Relaxed structures from a DFT study of thiophene adsorbed on bare θ-TaN(0001), ending in Ta

They can include metastable forms and reference structures, such as a clean host or a free molecule. Learned potentials proposed many of the starting structures, and made any amorphous part.

A slab (C4H4N36STa48), relaxed in r2SCAN+rVV10 with the first 36 atoms held:
93
Lattice="10.1499 0 0 -5.0749 8.79 0 0 0 30" pbc="T T F"
Ta 0 0 5
Ta 5.075 0 5
Ta 2.537 1.465 5
Ta 7.612 1.465 5
Ta 0 2.93 5
Ta 5.075 2.93 5
Ta -2.537 4.395 5
Ta 2.537 4.395 5
Ta 0 5.86 5
Ta 5.075 5.86 5
Ta -2.537 7.325 5
Ta 2.537 7.325 5
N 3.383 0 6.44
N 8.458 0 6.44
N 0.846 1.465 6.44
N 5.921 1.465 6.44
N -1.692 2.93 6.44
N 3.383 2.93 6.44
N 0.846 4.395 6.44
N 5.921 4.395 6.44
N -1.692 5.86 6.44
N 3.383 5.86 6.44
N -4.229 7.325 6.44
N 0.846 7.325 6.44
Ta 0 0 7.88
Ta 5.075 0 7.88
Ta 2.537 1.465 7.88
Ta 7.612 1.465 7.88
Ta 0 2.93 7.88
Ta 5.075 2.93 7.88
Ta -2.537 4.395 7.88
Ta 2.537 4.395 7.88
Ta 0 5.86 7.88
Ta 5.075 5.86 7.88
Ta -2.537 7.325 7.88
Ta 2.537 7.325 7.88
N 3.382 0.002 9.327
N 0.848 1.465 9.327
N 5.919 1.461 9.319
N -1.692 2.932 9.314
N 3.379 2.93 9.332
N 0.848 4.398 9.326
N 5.92 4.395 9.318
N -1.691 5.864 9.326
N 3.381 5.854 9.325
N -4.229 7.323 9.321
N 0.845 7.323 9.324
N 3.385 8.785 9.32
Ta 7.612 1.459 10.75
Ta 0.002 0 10.766
Ta 2.534 1.465 10.785
Ta -0.004 2.936 10.76
Ta 5.076 2.93 10.758
Ta -2.541 4.4 10.759
Ta 2.538 4.393 10.788
Ta 0.002 5.86 10.777
Ta 5.074 5.859 10.765
Ta -2.539 7.332 10.772
Ta 2.54 7.317 10.767
Ta 0.002 8.784 10.771
N 8.435 2.932 12.136
N 3.394 0.008 12.189
N 5.935 1.444 12.172
N 0.828 1.469 12.202
N 3.393 2.933 12.208
N 0.853 4.396 12.195
N 5.928 4.405 12.155
N -1.7 5.878 12.22
N 3.391 5.85 12.203
N 0.861 7.312 12.18
N 5.91 7.317 12.18
N 3.38 8.783 12.174
Ta 5.071 0.061 13.647
Ta 7.655 1.463 13.598
Ta -0.074 2.946 13.608
Ta 5.161 2.954 13.621
Ta 7.596 4.369 13.644
Ta 5.047 5.864 13.63
Ta -2.58 7.348 13.65
Ta 2.534 7.285 13.64
Ta 10.13 0.006 13.654
Ta 2.548 1.451 13.705
Ta 2.53 4.295 13.717
Ta 0.023 5.908 13.671
C 0.744 1.468 15.12
C 4.34 1.459 15.176
C 3.746 2.754 15.228
C 1.282 2.783 15.266
S -1.759 5.881 15.404
H 0.448 0.912 16.019
H 4.595 0.976 16.127
H 3.559 3.219 16.189
H 1.512 3.157 16.256

A slab (C4H4N36STa48), relaxed in rev-vdW-DF2 with the first 36 atoms held:
93
Lattice="10.1844 0 0 -5.0922 8.8199 0 0 0 30.102" pbc="T T F"
Ta 0 0 5.017
Ta 5.092 0 5.017
Ta 2.546 1.47 5.017
Ta 7.638 1.47 5.017
Ta 0 2.94 5.017
Ta 5.092 2.94 5.017
Ta -2.546 4.41 5.017
Ta 2.546 4.41 5.017
Ta 0 5.88 5.017
Ta 5.092 5.88 5.017
Ta -2.546 7.35 5.017
Ta 2.546 7.35 5.017
N 3.394 0 6.462
N 8.487 0 6.462
N 0.849 1.47 6.462
N 5.941 1.47 6.462
N -1.698 2.94 6.462
N 3.395 2.94 6.462
N 0.849 4.41 6.462
N 5.941 4.41 6.462
N -1.698 5.88 6.462
N 3.394 5.88 6.462
N -4.243 7.35 6.462
N 0.849 7.35 6.462
Ta 0 0 7.907
Ta 5.092 0 7.907
Ta 2.546 1.47 7.907
Ta 7.638 1.47 7.907
Ta 0 2.94 7.907
Ta 5.092 2.94 7.907
Ta -2.546 4.41 7.907
Ta 2.546 4.41 7.907
Ta 0 5.88 7.907
Ta 5.092 5.88 7.907
Ta -2.546 7.35 7.907
Ta 2.546 7.35 7.907
N 3.395 0.001 9.358
N 8.487 0.001 9.355
N 0.851 1.47 9.355
N 5.94 1.468 9.357
N -1.696 2.938 9.356
N 3.394 2.938 9.357
N 0.85 4.41 9.355
N 5.939 4.407 9.351
N -1.698 5.88 9.353
N 3.392 5.88 9.356
N -4.243 7.349 9.353
N 0.847 7.352 9.355
Ta 5.088 0 10.808
Ta 2.548 1.466 10.809
Ta 7.638 1.469 10.806
Ta 0.007 2.942 10.805
Ta 5.09 2.937 10.806
Ta 2.546 4.409 10.807
Ta 7.637 4.406 10.797
Ta -0.005 5.885 10.801
Ta 5.09 5.876 10.797
Ta -2.546 7.351 10.805
Ta 2.544 7.357 10.805
Ta -5.086 8.818 10.801
N 8.504 0.004 12.226
N 0.846 1.471 12.232
N 5.949 1.466 12.239
N -1.688 2.933 12.219
N 3.388 2.946 12.239
N 0.844 4.426 12.226
N 5.945 4.417 12.217
N -1.701 5.87 12.217
N 3.384 5.885 12.219
N 0.851 7.348 12.232
N 5.934 7.342 12.217
N -1.699 8.816 12.241
Ta 7.684 1.477 13.697
Ta -0.035 2.937 13.698
Ta 5.101 2.955 13.678
Ta -2.542 4.417 13.67
Ta 2.53 4.453 13.697
Ta 0.01 5.853 13.677
Ta 5.097 5.887 13.67
Ta -2.566 7.316 13.689
Ta 2.561 7.318 13.698
Ta 5.065 8.815 13.677
Ta 2.503 1.512 13.752
Ta 0.058 8.803 13.751
C 5.258 1.66 15.619
C 3.906 2.442 15.621
S -1.791 8.657 15.635
C 5.105 0.205 15.886
C 2.721 1.584 15.887
H 6.09 2.103 16.189
H 3.875 3.384 16.19
H 2.141 1.693 16.804
H 0.398 8.577 16.803

A slab (C4H4N36STa48), relaxed in vdW-DF2 with the first 36 atoms held:
93
Lattice="10.427 0 0 -5.2135 9.03 0 0 0 30.819" pbc="T T F"
Ta 0 0 5.137
Ta 5.214 0 5.137
Ta 2.606 1.505 5.137
Ta 7.82 1.505 5.137
Ta 0 3.01 5.137
Ta 5.214 3.01 5.137
Ta -2.606 4.515 5.137
Ta 2.606 4.515 5.137
Ta 0 6.02 5.137
Ta 5.213 6.02 5.137
Ta -2.606 7.525 5.137
Ta 2.606 7.525 5.137
N 3.475 0 6.616
N 8.689 0 6.616
N 0.869 1.505 6.616
N 6.083 1.505 6.616
N -1.738 3.01 6.616
N 3.475 3.01 6.616
N 0.869 4.515 6.616
N 6.083 4.515 6.616
N -1.738 6.02 6.616
N 3.475 6.02 6.616
N -4.345 7.525 6.616
N 0.869 7.525 6.616
Ta 0 0 8.095
Ta 5.214 0 8.095
Ta 2.606 1.505 8.095
Ta 7.82 1.505 8.095
Ta 0 3.01 8.095
Ta 5.214 3.01 8.095
Ta -2.606 4.515 8.095
Ta 2.606 4.515 8.095
Ta 0 6.02 8.095
Ta 5.213 6.02 8.095
Ta -2.606 7.525 8.095
Ta 2.606 7.525 8.095
N 3.476 0.001 9.581
N 8.689 0.001 9.575
N 0.872 1.504 9.576
N 6.08 1.504 9.58
N -1.738 3.008 9.577
N 3.476 3.008 9.58
N 0.87 4.515 9.575
N 6.08 4.511 9.575
N -1.739 6.02 9.575
N 3.474 6.019 9.577
N -4.344 7.524 9.575
N 0.867 7.527 9.576
Ta 5.208 0.001 11.072
Ta 2.61 1.501 11.072
Ta 7.819 1.504 11.062
Ta 0.007 3.013 11.059
Ta 5.21 3.004 11.073
Ta 2.607 4.513 11.062
Ta 7.816 4.511 11.055
Ta -0.007 6.027 11.057
Ta 5.212 6.015 11.055
Ta -2.605 7.527 11.067
Ta 2.606 7.533 11.059
Ta -5.204 9.028 11.056
N 8.711 0.004 12.499
N 0.871 1.509 12.513
N 6.087 1.498 12.53
N -1.728 3.002 12.496
N 3.467 3.01 12.53
N 0.861 4.536 12.499
N 6.083 4.516 12.507
N -1.747 6.013 12.503
N 3.463 6.024 12.496
N 0.871 7.529 12.514
N 6.08 7.513 12.502
N -1.74 9.026 12.529
Ta 7.886 1.514 14.015
Ta -0.043 3.013 14.019
Ta 5.219 3.021 14.04
Ta -2.608 4.525 14.001
Ta 2.582 4.577 14.015
Ta 0.014 5.984 14.002
Ta 5.223 6.025 14.001
Ta -2.626 7.491 14.031
Ta 2.631 7.489 14.02
Ta 5.175 9.024 14.002
Ta 2.536 1.562 14.106
Ta 0.085 8.998 14.106
C 5.324 1.689 16.089
C 4.005 2.444 16.087
S -1.845 8.839 16.099
C 5.207 0.208 16.273
C 2.786 1.596 16.273
H 6.149 2.128 16.645
H 3.965 3.379 16.641
H 2.177 1.726 17.16
H 0.411 8.775 17.158

A slab (C4H4N36STa48), relaxed in rev-vdW-DF2 with the first 36 atoms held:
93
Lattice="10.1844 0 0 -5.0922 8.8199 0 0 0 30.102" pbc="T T F"
Ta 0 0 5.017
Ta 5.092 0 5.017
Ta 2.546 1.47 5.017
Ta 7.638 1.47 5.017
Ta 0 2.94 5.017
Ta 5.092 2.94 5.017
Ta -2.546 4.41 5.017
Ta 2.546 4.41 5.017
Ta 0 5.88 5.017
Ta 5.092 5.88 5.017
Ta -2.546 7.35 5.017
Ta 2.546 7.35 5.017
N 3.394 0 6.462
N 8.487 0 6.462
N 0.849 1.47 6.462
N 5.941 1.47 6.462
N -1.698 2.94 6.462
N 3.395 2.94 6.462
N 0.849 4.41 6.462
N 5.941 4.41 6.462
N -1.698 5.88 6.462
N 3.394 5.88 6.462
N -4.243 7.35 6.462
N 0.849 7.35 6.462
Ta 0 0 7.907
Ta 5.092 0 7.907
Ta 2.546 1.47 7.907
Ta 7.638 1.47 7.907
Ta 0 2.94 7.907
Ta 5.092 2.94 7.907
Ta -2.546 4.41 7.907
Ta 2.546 4.41 7.907
Ta 0 5.88 7.907
Ta 5.092 5.88 7.907
Ta -2.546 7.35 7.907
Ta 2.546 7.35 7.907
N 8.486 0.002 9.352
N 0.847 1.471 9.352
N 5.938 1.468 9.355
N -1.701 2.945 9.354
N 3.395 2.938 9.356
N 0.851 4.41 9.355
N 5.942 4.411 9.361
N -1.699 5.879 9.361
N 3.397 5.878 9.355
N -4.244 7.35 9.358
N 0.849 7.349 9.356
N -1.697 8.816 9.355
Ta -0.004 0.007 10.797
Ta 2.545 1.465 10.798
Ta 7.636 1.478 10.797
Ta -0.006 2.945 10.797
Ta 5.095 2.934 10.803
Ta -2.549 4.415 10.824
Ta 2.55 4.407 10.806
Ta 0.004 5.875 10.803
Ta 5.097 5.881 10.812
Ta -2.549 7.346 10.812
Ta 2.55 7.348 10.798
Ta 0 8.816 10.806
N 8.469 0.015 12.208
N 0.844 1.493 12.208
N 5.949 1.452 12.21
N -1.702 2.947 12.233
N 3.385 2.928 12.225
N 0.859 4.394 12.209
N 3.397 5.871 12.224
N 0.862 7.354 12.223
N 5.923 7.378 12.242
N -1.692 8.811 12.224
N 5.939 4.404 12.252
N -1.691 5.878 12.253
Ta -0.049 0.089 13.696
Ta 2.519 1.469 13.657
Ta 7.619 1.488 13.67
Ta 5.09 2.848 13.683
Ta -0.004 2.966 13.671
Ta 2.626 4.403 13.709
Ta 0.079 5.835 13.682
Ta 5.076 5.913 13.696
Ta -2.569 7.379 13.697
Ta 2.557 7.376 13.657
Ta -0.034 8.744 13.711
Ta 7.618 4.441 13.754
C 5.768 4.345 15.174
C 4.319 4.364 15.203
C -1.555 5.992 15.173
C -0.851 7.259 15.201
S 5.819 7.548 15.474
H 6.295 4.383 16.138
H -1.85 5.554 16.137
H 3.822 4.381 16.185
H -0.612 7.697 16.183

A slab (C4H4N36STa48), relaxed in vdW-DF2 with the first 36 atoms held:
93
Lattice="10.427 0 0 -5.2135 9.03 0 0 0 30.819" pbc="T T F"
Ta 0 0 5.137
Ta 5.214 0 5.137
Ta 2.606 1.505 5.137
Ta 7.82 1.505 5.137
Ta 0 3.01 5.137
Ta 5.214 3.01 5.137
Ta -2.606 4.515 5.137
Ta 2.606 4.515 5.137
Ta 0 6.02 5.137
Ta 5.213 6.02 5.137
Ta -2.606 7.525 5.137
Ta 2.606 7.525 5.137
N 3.475 0 6.616
N 8.689 0 6.616
N 0.869 1.505 6.616
N 6.083 1.505 6.616
N -1.738 3.01 6.616
N 3.475 3.01 6.616
N 0.869 4.515 6.616
N 6.083 4.515 6.616
N -1.738 6.02 6.616
N 3.475 6.02 6.616
N -4.345 7.525 6.616
N 0.869 7.525 6.616
Ta 0 0 8.095
Ta 5.214 0 8.095
Ta 2.606 1.505 8.095
Ta 7.82 1.505 8.095
Ta 0 3.01 8.095
Ta 5.214 3.01 8.095
Ta -2.606 4.515 8.095
Ta 2.606 4.515 8.095
Ta 0 6.02 8.095
Ta 5.213 6.02 8.095
Ta -2.606 7.525 8.095
Ta 2.606 7.525 8.095
N 8.688 0.001 9.574
N 0.867 1.506 9.574
N 6.079 1.502 9.578
N -1.741 3.015 9.577
N 3.476 3.009 9.579
N 0.872 4.515 9.578
N 6.084 4.516 9.585
N -1.74 6.019 9.586
N 3.478 6.017 9.579
N -4.345 7.524 9.583
N 0.869 7.524 9.579
N -1.737 9.026 9.579
Ta -0.004 0.007 11.056
Ta 2.605 1.5 11.055
Ta 7.817 1.513 11.054
Ta -0.006 3.016 11.054
Ta 5.217 3.005 11.062
Ta -2.61 4.521 11.084
Ta 2.611 4.512 11.064
Ta 0.004 6.015 11.062
Ta 5.219 6.021 11.072
Ta -2.61 7.521 11.072
Ta 2.612 7.523 11.055
Ta 0 9.025 11.065
N 8.673 0.017 12.489
N 0.862 1.527 12.49
N 6.087 1.49 12.493
N 3.47 2.997 12.511
N 8.683 3.018 12.515
N 0.878 4.502 12.492
N 6.081 4.511 12.544
N -1.734 6.019 12.544
N 3.484 6.008 12.509
N 0.881 7.524 12.51
N 6.064 7.553 12.537
N -1.733 9.015 12.509
Ta -0.058 0.103 14.035
Ta 2.579 1.511 13.978
Ta 7.803 1.525 13.996
Ta 5.222 2.898 14.018
Ta -0.007 3.034 13.997
Ta 2.693 4.511 14.044
Ta 0.092 5.955 14.017
Ta 5.19 6.071 14.033
Ta -2.64 7.569 14.034
Ta 2.611 7.555 13.978
Ta -0.039 8.951 14.046
Ta 7.795 4.553 14.087
C 5.881 4.448 15.53
C -1.579 6.157 15.529
C -0.869 7.422 15.55
C 4.43 4.464 15.551
S 5.951 7.745 15.844
H 3.941 4.476 16.528
H 6.389 4.481 16.495
H -1.861 5.734 16.494
H -0.631 7.851 16.525
